Relaxed crystal structures

Na4Al3Si3O12Br (P-43n), relaxed in r2SCAN:
{"group": "P-43n", "cell": {"a": 8.925}, "sites": [["Na", "8e", 0.1856, 0.1856, 0.1856], ["Al", "6c", 0.25, 0.5, 0], ["Si", "6d", 0.25, 0, 0.5], ["O", "24i", 0.0595, 0.3601, 0.65], ["Br", "2a", 0, 0, 0]]}

K4Al3Si3O12Br (P-43n), relaxed in r2SCAN:
{"group": "P-43n", "cell": {"a": 9.314}, "sites": [["K", "8e", 0.1968, 0.1968, 0.1968], ["Al", "6c", 0.25, 0.5, 0], ["Si", "6d", 0.25, 0, 0.5], ["O", "24i", 0.0149, 0.3556, 0.6537], ["Br", "2a", 0, 0, 0]]}

Ba4Al3B3O13 (P-43n), relaxed in r2SCAN:
{"group": "P-43n", "cell": {"a": 8.84}, "sites": [["Ba", "8e", 0.1689, 0.1689, 0.1689], ["Al", "6c", 0.25, 0.5, 0], ["B", "6d", 0.25, 0, 0.5], ["O", "24i", 0.0269, 0.3607, 0.6602], ["O", "2a", 0, 0, 0]]}

Li4Al3Hf3O12Cl (P-43n), relaxed in r2SCAN:
{"group": "P-43n", "cell": {"a": 8.953}, "sites": [["Li", "8e", 0.1714, 0.1714, 0.1714], ["Al", "6c", 0.25, 0.5, 0], ["Hf", "6d", 0.25, 0, 0.5], ["O", "24i", 0.1067, 0.3573, 0.6252], ["Cl", "2a", 0, 0, 0]]}

Na4Al3Ti3O12Cl (P63), relaxed in r2SCAN:
{"group": "P6_3", "cell": {"a": 13.353, "c": 5.593}, "sites": [["Ti", "6c", 0.0774, 0.4127, 0.751], ["Al", "6c", 0.3347, 0.4131, 0.7509], ["O", "6c", 0.2032, 0.4029, 0.665], ["O", "6c", 0.1232, 0.5632, 0.7151], ["O", "6c", 0.0388, 0.3685, 0.0604], ["O", "6c", 0.3277, 0.3705, 0.0503], ["Na", "2b", "2/3", "1/3", 0.1973], ["Na", "6c", 0.2134, 0.4265, 0.2506], ["Cl", "2b", "2/3", "1/3", 0.7018]]}

Na4Al3Ti3O12Cl (P1), relaxed in r2SCAN:
{"group": "P1", "cell": {"a": 5.014, "b": 5.009, "c": 14.96, "alpha": 89.48, "beta": 100.15, "gamma": 120.04}, "sites": [["O", "1a", 0.667, 0, 0], ["O", "1a", -0.0058, 0.6894, 0.0003], ["O", "1a", 0.3049, 0.3269, 0.0018], ["Al", "1a", 0.0396, 0.0295, 0.0722], ["Ti", "1a", 0.3758, 0.6936, 0.0774], ["Ti", "1a", 0.6895, 0.353, 0.0462], ["O", "1a", 0.4109, 0.0463, 0.1362], ["O", "1a", 0.0717, 0.3775, 0.1356], ["O", "1a", 0.7573, 0.7248, 0.1361], ["Na", "1a", 0.8237, 0.1191, 0.2642], ["Na", "1a", 0.1552, 0.778, 0.2645], ["O", "1a", 0.2179, 0.138, 0.3712], ["O", "1a", 0.5622, 0.8064, 0.3714], ["O", "1a", 0.9089, 0.4844, 0.3727], ["Ti", "1a", 0.6188, 0.1668, 0.45], ["Al", "1a", 0.2778, 0.4978, 0.4386], ["Al", "1a", 0.9389, 0.8268, 0.4385], ["O", "1a", 0.9979, 0.1842, 0.5069], ["O", "1a", 0.3162, 0.8509, 0.5079], ["O", "1a", 0.6493, 0.5226, 0.5065], ["Na", "1a", 0.3786, 0.2207, 0.6212], ["Cl", "1a", 0.5104, 0.275, 0.8014], ["Na", "1a", 0.883, -0.0459, 0.8566]]}
